Relaxed surfaces of VIn3O6 (Ia-3)

Miller indices refer to the conventional cell with roughly a = 10.0 Å. A slab's termination, or an adsorbate's site, needn't be the most stable one. Unless it was free, the lattice is the bulk crystal's, which may come from another functional.

A (111) slab with CO added as an adsorbate (CIn48O97V16), relaxed in r2SCAN+U with the first 46 atoms held:
162
Lattice="14.12 0 0 7.06 12.2283 0 0 0 25.2236" pbc="T T F"
O 10.554 3.852 6.048
O 9.006 1.062 6.054
O 12.239 1.148 6.052
O 7.006 3.855 6.331
O 13.97 4.248 6.339
O 17.887 10.245 6.349
O 3.753 4.055 6.474
O 15.768 6.964 6.462
O 5.221 7.329 6.477
O 5.301 1.341 6.613
O 12.657 6.997 6.56
O 6.795 10.026 6.611
In 15.915 4.874 6.79
In 5.493 5.222 6.801
In 17.454 8.249 6.79
V 10.599 2.038 6.889
In 8.846 4.716 6.943
In 13.801 2.22 6.955
In 16.21 11.403 6.961
In 7.328 1.895 7.087
In 12.108 4.951 7.069
In 19.421 11.509 7.086
V 3.63 2.137 7.182
V 14.168 8.022 7.164
V 6.936 8.181 7.187
In 10.938 7.963 7.32
In 8.509 11.006 7.347
O 9.05 8.879 7.431
O 12.495 9.503 7.428
In 12.343 11.594 7.351
O 10.236 12.193 7.414
O 1.737 2.692 7.499
O 7.405 6.264 7.519
O 15.588 9.391 7.493
O 10.298 5.981 7.855
O 14.185 0.345 7.951
O 14.39 12.013 7.954
O 10.644 0.259 8.06
O 9.021 2.893 8.072
O 12.124 2.971 8.065
O 5.1 5.171 8.909
O 16.084 5.248 8.896
O 17.677 7.904 8.896
O 3.853 2.122 9.097
O 14.041 7.833 9.082
O 6.832 8.388 9.103
O 6.726 1.936 9.439
O 12.429 5.476 9.37
O 19.685 10.976 9.42
O 10.925 8.097 9.475
O 8.667 10.925 9.484
O 12.19 11.486 9.487
In 3.229 0.105 9.743
In 1.986 3.2 9.686
In 6.832 6.231 9.704
In 8.891 8.849 9.737
In 15.896 8.908 9.687
In 12.596 9.37 9.734
V 7.065 0.039 9.938
V 3.532 6.114 9.889
V 10.627 6.081 9.925
V 21.143 12.213 9.933
In 8.591 2.868 10.124
In 5.323 3.34 10.131
In 12.322 3.374 10.101
In 14.352 5.952 10.112
In 19.153 9.056 10.115
In 17.932 12.108 10.11
O 8.96 0.735 10.443
O 1.535 1.254 10.438
O 12.517 1.279 10.449
O 10.279 4.171 10.415
O 8.749 6.801 10.447
O 14.434 10.274 10.434
O 14.385 3.865 10.699
O 17.329 10.062 10.708
O 7.117 4.423 10.781
O 3.51 4.29 10.889
O 5.118 7.01 10.889
O 16.073 7.048 10.898
O 8.988 9.295 11.831
O 12.158 9.254 11.83
O 10.608 12.011 11.845
O 6.791 0.218 11.961
O 10.903 6.25 12.013
O 7.002 11.891 11.957
O 5.526 2.824 12.296
O 8.662 2.819 12.305
O 12.264 3.394 12.302
O 13.792 6.013 12.269
O 19.485 9.504 12.275
O 17.972 12.131 12.328
In 1.736 0.741 12.602
In 8.862 0.719 12.624
In 12.598 1.21 12.615
In 10.306 4.213 12.623
In 9.077 7.256 12.607
In 13.886 10.346 12.596
V 14.1 4.033 12.788
V 7.093 4.097 12.801
V 10.586 10.19 12.835
V 17.605 10.229 12.795
In 5.077 0.875 13.029
In 3.82 3.968 12.988
In 15.634 6.922 12.987
In 12.339 7.39 13.036
In 5.219 7.458 12.985
In 7.281 10.074 13.022
O 16.001 4.78 13.237
O 5.44 5.383 13.238
O 17.305 8.203 13.241
O 14.471 2.154 13.33
O 8.552 5.343 13.321
O 15.793 10.842 13.34
O 3.204 1.952 13.626
O 7.278 7.92 13.623
O 14.198 8.463 13.627
O 10.552 8.405 13.826
O 9.02 11.127 13.817
O 12.182 11.061 13.816
O 9.031 1.111 14.667
O 12.156 1.185 14.65
O 10.542 3.827 14.664
O 6.991 3.742 14.787
O 13.848 4.263 14.855
O 17.928 10.327 14.863
O 5.325 1.373 15.201
O 12.643 6.911 15.218
O 6.708 10.043 15.207
O 3.875 4.117 15.294
O 15.743 6.792 15.278
O 5.061 7.429 15.294
In 15.885 4.696 15.39
In 5.604 5.305 15.375
In 17.292 8.342 15.394
V 3.43 1.928 15.543
V 7.178 8.125 15.538
V 14.064 8.281 15.547
In 8.82 4.805 15.634
In 13.855 2.184 15.657
In 16.122 11.361 15.653
In 7.355 1.871 15.8
V 10.581 2.042 15.84
In 12.03 4.894 15.79
In 19.386 11.588 15.78
In 10.781 8.055 15.93
In 8.622 11.082 15.925
In 12.334 11.429 15.924
O 1.784 2.722 16.149
O 7.318 6.284 16.122
O 3.311 0.015 16.244
O 8.894 8.976 16.248
O 15.573 9.306 16.153
O 12.47 9.338 16.252
O 14.167 0.219 16.398
O 10.355 6.061 16.391
O 14.268 12.058 16.41
O 10.62 0.219 16.679
O 8.955 2.941 16.678
O 12.146 2.99 16.689
C 6.78 2.553 18.337
O 7.072 2.677 19.416

A (111) slab with CO added as an adsorbate (CIn48O97V16), relaxed in r2SCAN+U with the first 46 atoms held:
162
Lattice="14.12 0 0 7.06 12.2283 0 0 0 25.2236" pbc="T T F"
O 10.554 3.852 6.048
O 9.006 1.062 6.054
O 12.239 1.148 6.052
O 7.006 3.855 6.331
O 13.97 4.248 6.339
O 17.887 10.245 6.349
O 3.753 4.055 6.474
O 15.768 6.964 6.462
O 5.221 7.329 6.477
O 5.301 1.341 6.613
O 12.657 6.997 6.56
O 6.795 10.026 6.611
In 15.915 4.874 6.79
In 5.493 5.222 6.801
In 17.454 8.249 6.79
V 10.599 2.038 6.889
In 8.846 4.716 6.943
In 13.801 2.22 6.955
In 16.21 11.403 6.961
In 7.328 1.895 7.087
In 12.108 4.951 7.069
In 19.421 11.509 7.086
V 3.63 2.137 7.182
V 14.168 8.022 7.164
V 6.936 8.181 7.187
In 10.938 7.963 7.32
In 8.509 11.006 7.347
O 9.05 8.879 7.431
O 12.495 9.503 7.428
In 12.343 11.594 7.351
O 10.236 12.193 7.414
O 1.737 2.692 7.499
O 7.405 6.264 7.519
O 15.588 9.391 7.493
O 10.298 5.981 7.855
O 14.185 0.345 7.951
O 14.39 12.013 7.954
O 10.644 0.259 8.06
O 9.021 2.893 8.072
O 12.124 2.971 8.065
O 5.1 5.171 8.909
O 16.084 5.248 8.896
O 17.677 7.904 8.896
O 3.853 2.122 9.097
O 14.041 7.833 9.082
O 6.832 8.388 9.103
O 6.725 1.937 9.439
O 12.428 5.476 9.369
O 19.69 10.979 9.422
O 10.925 8.096 9.475
O 8.669 10.926 9.485
O 12.19 11.487 9.487
In 3.229 0.105 9.748
In 1.986 3.199 9.687
In 6.832 6.231 9.703
In 8.892 8.849 9.736
In 15.896 8.91 9.686
In 12.595 9.37 9.734
V 7.062 0.04 9.94
V 3.532 6.113 9.889
V 10.626 6.08 9.925
V 21.149 12.216 9.938
In 8.59 2.868 10.123
In 5.321 3.339 10.133
In 12.321 3.375 10.1
In 14.352 5.952 10.11
In 19.153 9.057 10.112
In 17.935 12.109 10.109
O 8.96 0.734 10.439
O 1.539 1.256 10.448
O 12.519 1.281 10.448
O 10.278 4.17 10.416
O 8.75 6.799 10.445
O 14.433 10.275 10.435
O 14.384 3.866 10.698
O 17.329 10.064 10.703
O 7.115 4.423 10.78
O 3.508 4.287 10.892
O 5.119 7.011 10.886
O 16.074 7.048 10.895
O 8.987 9.291 11.827
O 12.156 9.257 11.83
O 10.612 12.011 11.848
O 6.787 0.223 11.965
O 10.903 6.249 12.014
O 7.011 11.898 11.962
O 5.523 2.822 12.3
O 8.66 2.816 12.306
O 12.264 3.395 12.304
O 13.794 6.015 12.266
O 19.485 9.506 12.271
O 17.975 12.131 12.324
In 1.751 0.749 12.624
In 8.864 0.714 12.615
In 12.602 1.21 12.613
In 10.302 4.211 12.626
In 9.076 7.255 12.607
In 13.885 10.35 12.596
V 14.097 4.037 12.786
V 7.089 4.1 12.798
V 10.587 10.19 12.834
V 17.609 10.23 12.792
In 5.069 0.876 13.048
In 3.811 3.95 12.993
In 15.636 6.927 12.98
In 12.339 7.39 13.035
In 5.219 7.458 12.981
In 7.283 10.074 13.017
O 16.001 4.782 13.236
O 5.426 5.38 13.236
O 17.306 8.208 13.238
O 14.474 2.16 13.335
O 8.549 5.342 13.317
O 15.796 10.841 13.337
O 7.276 7.919 13.62
O 14.198 8.464 13.624
O 3.219 1.935 13.676
O 10.552 8.405 13.825
O 9.024 11.117 13.81
O 12.19 11.064 13.821
O 12.155 1.185 14.648
O 9.054 1.104 14.657
O 10.536 3.824 14.669
O 6.99 3.747 14.782
O 13.842 4.268 14.85
O 17.934 10.329 14.86
O 5.349 1.393 15.221
O 12.643 6.908 15.214
O 6.714 10.046 15.206
O 3.874 4.145 15.311
O 15.743 6.802 15.271
O 5.064 7.435 15.291
In 15.872 4.717 15.384
In 5.612 5.318 15.368
In 17.295 8.347 15.391
V 7.184 8.129 15.536
V 14.065 8.282 15.544
V 3.493 2.026 15.641
In 13.851 2.184 15.644
In 8.816 4.802 15.644
In 16.13 11.355 15.655
In 7.384 1.86 15.769
V 10.58 2.038 15.842
In 12.026 4.894 15.79
In 19.394 11.589 15.779
In 10.782 8.053 15.93
In 8.635 11.078 15.919
In 12.338 11.418 15.927
O 1.775 2.744 16.138
O 7.323 6.289 16.121
O 8.893 8.966 16.244
O 15.575 9.306 16.152
O 12.478 9.326 16.254
O 10.389 12.188 16.254
O 14.18 0.224 16.388
O 10.354 6.059 16.394
O 14.274 12.058 16.401
O 10.627 0.216 16.679
O 8.935 2.934 16.678
O 12.146 2.99 16.687
C 3.886 2.038 17.826
O 3.949 1.926 18.944

A (111) slab with CO added as an adsorbate (CIn48O97V16), relaxed in r2SCAN+U with the first 46 atoms held:
162
Lattice="14.12 0 0 7.06 12.2283 0 0 0 25.2236" pbc="T T F"
O 10.554 3.852 6.048
O 9.006 1.062 6.054
O 12.239 1.148 6.052
O 7.006 3.855 6.331
O 13.97 4.248 6.339
O 17.887 10.245 6.349
O 3.753 4.055 6.474
O 15.768 6.964 6.462
O 5.221 7.329 6.477
O 5.301 1.341 6.613
O 12.657 6.997 6.56
O 6.795 10.026 6.611
In 15.915 4.874 6.79
In 5.493 5.222 6.801
In 17.454 8.249 6.79
V 10.599 2.038 6.889
In 8.846 4.716 6.943
In 13.801 2.22 6.955
In 16.21 11.403 6.961
In 7.328 1.895 7.087
In 12.108 4.951 7.069
In 19.421 11.509 7.086
V 3.63 2.137 7.182
V 14.168 8.022 7.164
V 6.936 8.181 7.187
In 10.938 7.963 7.32
In 8.509 11.006 7.347
O 9.05 8.879 7.431
O 12.495 9.503 7.428
In 12.343 11.594 7.351
O 10.236 12.193 7.414
O 1.737 2.692 7.499
O 7.405 6.264 7.519
O 15.588 9.391 7.493
O 10.298 5.981 7.855
O 14.185 0.345 7.951
O 14.39 12.013 7.954
O 10.644 0.259 8.06
O 9.021 2.893 8.072
O 12.124 2.971 8.065
O 5.1 5.171 8.909
O 16.084 5.248 8.896
O 17.677 7.904 8.896
O 3.853 2.122 9.097
O 14.041 7.833 9.082
O 6.832 8.388 9.103
O 6.725 1.939 9.438
O 12.429 5.476 9.368
O 19.691 10.979 9.424
O 10.926 8.097 9.476
O 8.67 10.927 9.484
O 12.191 11.488 9.486
In 3.23 0.104 9.748
In 1.986 3.199 9.686
In 6.832 6.23 9.702
In 8.89 8.848 9.735
In 15.896 8.91 9.686
In 12.594 9.372 9.733
V 7.063 0.042 9.94
V 3.532 6.113 9.889
V 10.625 6.081 9.924
V 21.15 12.215 9.937
In 8.59 2.87 10.123
In 5.32 3.338 10.134
In 12.321 3.375 10.1
In 14.352 5.952 10.108
In 19.153 9.057 10.112
In 17.936 12.109 10.109
O 8.962 0.737 10.437
O 12.521 1.281 10.448
O 10.278 4.171 10.416
O 8.751 6.793 10.44
O 14.431 10.274 10.436
O 1.542 1.255 10.45
O 14.384 3.865 10.697
O 17.328 10.065 10.703
O 7.113 4.423 10.782
O 3.508 4.286 10.892
O 5.118 7.01 10.887
O 16.074 7.048 10.894
O 8.965 9.28 11.822
O 12.146 9.273 11.831
O 10.619 12.004 11.849
O 6.792 0.228 11.96
O 10.902 6.254 12.015
O 7.014 11.899 11.965
O 5.521 2.822 12.301
O 8.659 2.819 12.305
O 12.263 3.395 12.302
O 13.791 6.016 12.263
O 19.482 9.505 12.271
O 17.976 12.131 12.323
In 1.751 0.747 12.622
In 8.865 0.717 12.614
In 12.603 1.211 12.611
In 10.302 4.213 12.624
In 9.069 7.256 12.604
In 13.885 10.357 12.597
V 14.096 4.038 12.784
V 7.087 4.1 12.798
V 10.585 10.19 12.832
V 17.608 10.231 12.791
In 5.072 0.876 13.049
In 3.809 3.947 12.993
In 15.632 6.929 12.978
In 12.336 7.394 13.032
In 5.214 7.455 12.981
In 7.28 10.069 13.013
O 16 4.783 13.235
O 5.423 5.378 13.238
O 17.303 8.207 13.238
O 14.475 2.161 13.334
O 8.547 5.343 13.316
O 15.797 10.843 13.337
O 7.266 7.913 13.625
O 14.191 8.465 13.617
O 3.216 1.931 13.675
O 10.54 8.415 13.822
O 9.03 11.106 13.806
O 12.206 11.075 13.826
O 12.156 1.186 14.646
O 9.053 1.106 14.656
O 10.534 3.826 14.667
O 6.989 3.747 14.782
O 13.839 4.271 14.848
O 17.933 10.328 14.86
O 5.345 1.397 15.228
O 12.636 6.912 15.204
O 6.713 10.048 15.201
O 3.869 4.138 15.312
O 15.736 6.804 15.269
O 5.058 7.433 15.295
In 15.869 4.717 15.382
In 5.607 5.315 15.371
In 17.291 8.347 15.39
V 7.175 8.127 15.537
V 14.06 8.285 15.542
V 3.489 2.019 15.64
In 13.85 2.187 15.641
In 8.814 4.804 15.642
In 16.13 11.358 15.652
In 7.385 1.863 15.772
V 10.581 2.04 15.839
In 12.023 4.896 15.785
In 19.394 11.59 15.775
In 10.778 8.056 15.927
In 8.632 11.074 15.916
In 12.341 11.421 15.926
O 1.772 2.748 16.14
O 7.319 6.286 16.121
O 15.571 9.307 16.149
O 8.888 8.965 16.247
O 12.476 9.327 16.253
O 10.386 12.188 16.254
O 14.181 0.225 16.383
O 10.352 6.061 16.391
O 14.276 12.06 16.401
O 10.627 0.218 16.676
O 8.938 2.937 16.678
O 12.144 2.991 16.683
C 3.829 2.035 17.824
O 3.835 1.923 18.945

A (111) slab with H2O added as an adsorbate (H2In48O97V16), relaxed in r2SCAN+U with the first 46 atoms held:
163
Lattice="14.12 0 0 7.06 12.2283 0 0 0 25.2236" pbc="T T F"
O 10.554 3.852 6.048
O 9.006 1.062 6.054
O 12.239 1.148 6.052
O 7.006 3.855 6.331
O 13.97 4.248 6.339
O 17.887 10.245 6.349
O 3.753 4.055 6.474
O 15.768 6.964 6.462
O 5.221 7.329 6.477
O 5.301 1.341 6.613
O 12.657 6.997 6.56
O 6.795 10.026 6.611
In 15.915 4.874 6.79
In 5.493 5.222 6.801
In 17.454 8.249 6.79
V 10.599 2.038 6.889
In 8.846 4.716 6.943
In 13.801 2.22 6.955
In 16.21 11.403 6.961
In 7.328 1.895 7.087
In 12.108 4.951 7.069
In 19.421 11.509 7.086
V 3.63 2.137 7.182
V 14.168 8.022 7.164
V 6.936 8.181 7.187
In 10.938 7.963 7.32
In 8.509 11.006 7.347
O 9.05 8.879 7.431
O 12.495 9.503 7.428
In 12.343 11.594 7.351
O 10.236 12.193 7.414
O 1.737 2.692 7.499
O 7.405 6.264 7.519
O 15.588 9.391 7.493
O 10.298 5.981 7.855
O 14.185 0.345 7.951
O 14.39 12.013 7.954
O 10.644 0.259 8.06
O 9.021 2.893 8.072
O 12.124 2.971 8.065
O 5.1 5.171 8.909
O 16.084 5.248 8.896
O 17.677 7.904 8.896
O 3.853 2.122 9.097
O 14.041 7.833 9.082
O 6.832 8.388 9.103
O 6.724 1.936 9.439
O 12.427 5.476 9.37
O 19.689 10.978 9.423
O 10.923 8.096 9.476
O 8.669 10.925 9.485
O 12.189 11.486 9.488
In 3.229 0.106 9.748
In 1.985 3.199 9.686
In 6.833 6.231 9.703
In 8.892 8.85 9.738
In 15.897 8.911 9.685
In 12.595 9.369 9.733
V 7.061 0.039 9.939
V 3.532 6.114 9.888
V 10.625 6.08 9.925
V 21.149 12.215 9.937
In 8.589 2.867 10.123
In 5.321 3.339 10.131
In 12.319 3.373 10.1
In 14.352 5.952 10.107
In 19.154 9.057 10.114
In 17.934 12.108 10.109
O 8.959 0.733 10.441
O 1.538 1.256 10.446
O 12.52 1.279 10.446
O 10.275 4.171 10.414
O 14.434 10.275 10.433
O 8.748 6.804 10.45
O 14.382 3.866 10.698
O 17.33 10.063 10.705
O 7.115 4.424 10.781
O 3.507 4.289 10.889
O 5.12 7.01 10.888
O 16.074 7.049 10.892
O 12.161 9.25 11.828
O 8.992 9.299 11.835
O 10.605 12.01 11.85
O 6.785 0.217 11.967
O 10.901 6.246 12.016
O 7.013 11.896 11.963
O 5.523 2.824 12.294
O 8.657 2.815 12.305
O 12.258 3.391 12.301
O 13.794 6.018 12.261
O 19.488 9.506 12.275
O 17.974 12.13 12.324
In 8.861 0.714 12.618
In 1.75 0.753 12.625
In 12.601 1.209 12.61
In 10.299 4.209 12.624
In 9.077 7.253 12.609
In 13.885 10.345 12.595
V 14.094 4.041 12.78
V 7.087 4.096 12.799
V 10.587 10.188 12.836
V 17.611 10.229 12.792
In 5.066 0.876 13.042
In 3.81 3.954 12.987
In 15.636 6.93 12.976
In 12.34 7.389 13.033
In 5.222 7.456 12.983
In 7.286 10.078 13.025
O 16.002 4.788 13.232
O 5.426 5.378 13.242
O 17.309 8.205 13.239
O 14.469 2.16 13.327
O 8.546 5.34 13.321
O 15.796 10.838 13.337
O 7.279 7.92 13.621
O 14.2 8.462 13.626
O 3.217 1.951 13.666
O 10.555 8.402 13.827
O 12.177 11.049 13.819
O 9.026 11.132 13.831
O 12.16 1.178 14.648
O 9.05 1.102 14.659
O 10.532 3.817 14.667
O 6.984 3.738 14.785
O 13.831 4.273 14.833
O 17.938 10.327 14.861
O 5.346 1.363 15.191
O 12.642 6.904 15.213
O 6.713 10.04 15.213
O 3.87 4.139 15.318
O 15.74 6.803 15.273
O 5.065 7.43 15.294
In 15.863 4.716 15.377
In 5.608 5.308 15.377
In 17.298 8.344 15.391
V 7.182 8.12 15.539
V 14.07 8.273 15.545
V 3.503 2.049 15.636
In 13.854 2.184 15.632
In 8.813 4.794 15.644
In 16.134 11.354 15.65
In 7.373 1.854 15.78
V 10.579 2.034 15.84
In 12.022 4.889 15.783
In 19.397 11.587 15.783
In 10.785 8.045 15.93
In 8.63 11.063 15.931
In 12.354 11.404 15.921
O 1.761 2.752 16.127
O 7.321 6.281 16.124
O 8.893 8.955 16.25
O 15.578 9.303 16.153
O 12.482 9.316 16.257
O 14.186 0.222 16.397
O 10.352 6.052 16.393
O 14.28 12.05 16.398
O 10.4 12.151 16.355
O 10.629 0.214 16.68
O 8.935 2.927 16.677
O 12.149 2.986 16.681
H 3.646 0.977 17.604
O 3.955 1.93 17.726
H 3.247 2.376 18.204

A (111) slab with H2O added as an adsorbate (H2In48O97V16), relaxed in r2SCAN+U with the first 46 atoms held:
163
Lattice="14.12 0 0 7.06 12.2283 0 0 0 25.2236" pbc="T T F"
O 10.554 3.852 6.048
O 9.006 1.062 6.054
O 12.239 1.148 6.052
O 7.006 3.855 6.331
O 13.97 4.248 6.339
O 17.887 10.245 6.349
O 3.753 4.055 6.474
O 15.768 6.964 6.462
O 5.221 7.329 6.477
O 5.301 1.341 6.613
O 12.657 6.997 6.56
O 6.795 10.026 6.611
In 15.915 4.874 6.79
In 5.493 5.222 6.801
In 17.454 8.249 6.79
V 10.599 2.038 6.889
In 8.846 4.716 6.943
In 13.801 2.22 6.955
In 16.21 11.403 6.961
In 7.328 1.895 7.087
In 12.108 4.951 7.069
In 19.421 11.509 7.086
V 3.63 2.137 7.182
V 14.168 8.022 7.164
V 6.936 8.181 7.187
In 10.938 7.963 7.32
In 8.509 11.006 7.347
O 9.05 8.879 7.431
O 12.495 9.503 7.428
In 12.343 11.594 7.351
O 10.236 12.193 7.414
O 1.737 2.692 7.499
O 7.405 6.264 7.519
O 15.588 9.391 7.493
O 10.298 5.981 7.855
O 14.185 0.345 7.951
O 14.39 12.013 7.954
O 10.644 0.259 8.06
O 9.021 2.893 8.072
O 12.124 2.971 8.065
O 5.1 5.171 8.909
O 16.084 5.248 8.896
O 17.677 7.904 8.896
O 3.853 2.122 9.097
O 14.041 7.833 9.082
O 6.832 8.388 9.103
O 6.724 1.937 9.435
O 12.437 5.469 9.38
O 19.69 10.975 9.422
O 10.922 8.097 9.475
O 8.669 10.924 9.485
O 12.187 11.487 9.489
In 3.225 0.105 9.747
In 1.988 3.202 9.692
In 6.835 6.235 9.702
In 8.895 8.855 9.739
In 15.899 8.914 9.68
In 12.596 9.369 9.73
V 7.059 0.04 9.937
V 3.535 6.114 9.889
V 10.627 6.081 9.927
V 21.149 12.215 9.938
In 8.585 2.869 10.121
In 5.323 3.343 10.126
In 12.307 3.367 10.106
In 14.356 5.958 10.111
In 19.154 9.058 10.113
In 17.933 12.108 10.108
O 8.955 0.733 10.445
O 1.541 1.261 10.444
O 12.523 1.269 10.426
O 10.259 4.185 10.4
O 14.44 10.28 10.421
O 8.749 6.817 10.458
O 14.386 3.866 10.745
O 17.331 10.064 10.707
O 7.121 4.432 10.774
O 3.508 4.293 10.882
O 5.122 7.014 10.887
O 16.078 7.054 10.884
O 12.189 9.225 11.817
O 9.005 9.32 11.846
O 10.583 11.98 11.849
O 6.77 0.207 11.965
O 10.901 6.246 12.02
O 7.023 11.902 11.962
O 5.538 2.835 12.275
O 8.65 2.816 12.302
O 12.212 3.352 12.282
O 13.805 6.038 12.273
O 19.491 9.508 12.275
O 17.972 12.134 12.327
In 8.852 0.718 12.62
In 1.76 0.773 12.642
In 12.592 1.217 12.6
In 10.297 4.204 12.617
In 9.083 7.252 12.61
In 13.891 10.335 12.579
V 7.083 4.096 12.794
V 14.108 4.053 12.778
V 10.592 10.182 12.837
V 17.61 10.237 12.791
In 5.051 0.879 13.018
In 3.815 3.944 12.985
In 15.65 6.94 12.973
In 12.348 7.393 13.029
In 5.223 7.456 12.978
In 7.288 10.088 13.011
O 16.046 4.832 13.233
O 5.43 5.38 13.244
O 17.315 8.218 13.242
O 14.445 2.16 13.29
O 8.547 5.34 13.326
O 15.792 10.845 13.333
O 7.288 7.926 13.615
O 14.215 8.468 13.64
O 3.246 1.956 13.654
O 10.568 8.407 13.827
O 12.16 11 13.814
O 9.015 11.157 13.872
O 9.041 1.11 14.664
O 12.168 1.188 14.656
O 10.533 3.818 14.665
O 13.824 4.321 14.743
O 6.977 3.737 14.788
O 17.933 10.342 14.863
O 5.377 1.281 15.112
O 12.647 6.922 15.23
O 6.672 10.027 15.209
O 3.874 4.172 15.337
O 15.739 6.823 15.297
O 5.071 7.439 15.287
In 15.866 4.738 15.363
In 5.611 5.313 15.379
In 17.301 8.356 15.393
V 7.163 8.108 15.531
V 14.088 8.271 15.549
In 13.865 2.193 15.613
In 8.812 4.798 15.631
V 3.572 2.139 15.745
In 16.145 11.372 15.655
In 7.358 1.866 15.797
V 10.579 2.051 15.835
In 12.023 4.906 15.76
In 19.383 11.604 15.786
In 10.792 8.06 15.927
In 8.534 11.011 15.917
In 12.46 11.403 15.882
O 1.744 2.772 16.064
O 7.319 6.284 16.126
O 15.579 9.325 16.146
O 8.885 8.951 16.256
O 12.482 9.34 16.268
O 14.183 0.221 16.409
O 10.347 6.067 16.368
O 10.393 12.091 16.428
O 14.323 12.072 16.463
O 10.631 0.238 16.687
O 8.942 2.937 16.671
O 12.186 3.017 16.659
H 3.369 0.228 17.329
O 4.284 2.1 17.489
H 4.272 2.897 18.024
